Relaxed structures: In0.5625Ga0.4375As/In0.4375Al0.5625As0.625P0.375 on InP(001)

Each layer is strained to the substrate's lattice, and an alloy is one quasirandom cell.

A superlattice of the two layers (Al12As37Ga11In25P11), relaxed in r2SCAN:
96
Lattice="8.3226 0 0 0 8.3226 0 0 0 34.6294" pbc="T T T"
In 8.306 0.03 0.741
In 8.299 4.135 0.739
Ga 4.186 4.136 0.836
In 4.175 0.045 0.871
As 2.151 4.217 2.208
As 6.175 4.135 2.289
As 6.276 0.029 2.426
As 2.043 8.253 2.361
Ga 6.241 2.134 3.75
Ga 2.082 6.181 3.683
Ga 6.241 6.194 3.686
In 2.078 2.129 3.783
As 8.32 6.138 5.058
As 4.164 6.152 5.055
As 4.278 2.173 5.208
As 8.204 2.182 5.214
Ga 4.201 4.209 6.577
Ga 8.283 4.208 6.587
In 4.2 8.278 6.598
In 8.277 8.276 6.614
As 2.083 4.172 7.891
As 6.241 4.272 8.016
As 2.091 0.008 8.105
As 6.223 8.218 8.229
In 6.228 2.144 9.59
In 2.102 2.155 9.579
In 2.1 6.185 9.57
Ga 6.231 6.182 9.576
As 8.219 6.219 10.994
As 0.007 2.084 11.132
As 4.272 6.123 11.062
As 4.163 2.2 11.201
Ga 4.203 4.212 12.612
In 8.291 4.202 12.633
In 4.2 8.275 12.574
In 8.274 8.263 12.632
As 2.19 4.289 14.026
As 6.141 4.176 14.138
As 2.104 8.18 14.121
As 6.205 8.305 14.251
In 2.128 2.101 15.471
Ga 6.187 2.117 15.526
Ga 2.132 6.201 15.57
Ga 6.192 6.199 15.582
As 8.232 2.103 16.853
As 0.001 6.21 16.871
As 4.244 2.174 17.014
As 4.161 6.138 17.033
In 8.274 0.015 18.404
In 4.206 0.016 18.49
Al 4.177 4.129 18.494
In 8.311 4.136 18.464
P 2.178 4.052 19.836
P 6.145 4.078 19.853
As 2.048 0.097 19.972
P 6.271 0.086 19.971
Al 6.264 2.118 21.229
Al 2.058 2.168 21.303
In 2.072 6.152 21.312
In 6.248 6.21 21.287
P 8.29 2.221 22.547
As 4.195 2.101 22.639
P 8.309 6.126 22.758
As 4.17 6.235 22.863
In 8.298 0.06 24.001
Al 8.252 4.121 24.024
Al 4.183 0.06 24.065
Al 4.227 4.112 24.102
As 2.063 4.052 25.323
As 2.174 0.105 25.447
P 6.254 4.146 25.417
As 6.144 0.006 25.538
Al 2.106 2.122 26.82
Al 6.219 2.162 26.782
In 2.11 6.2 26.844
Al 6.215 6.15 26.804
As 8.312 2.092 28.072
As 4.175 2.223 28.183
As 8.208 6.233 28.23
As 4.279 6.107 28.342
In 4.226 0.061 29.679
In 8.257 0.063 29.713
In 8.309 4.1 29.732
Al 4.183 4.098 29.781
P 6.158 4.029 31.14
P 2.169 4.052 31.111
As 2.095 0.103 31.197
P 6.227 0.128 31.243
In 6.239 6.213 32.501
Al 6.257 2.112 32.562
Al 2.067 2.152 32.561
In 2.089 6.174 32.558
P 0.001 2.099 33.815
As 4.162 2.18 33.949
P 8.303 6.235 33.954
As 4.19 6.157 34.102
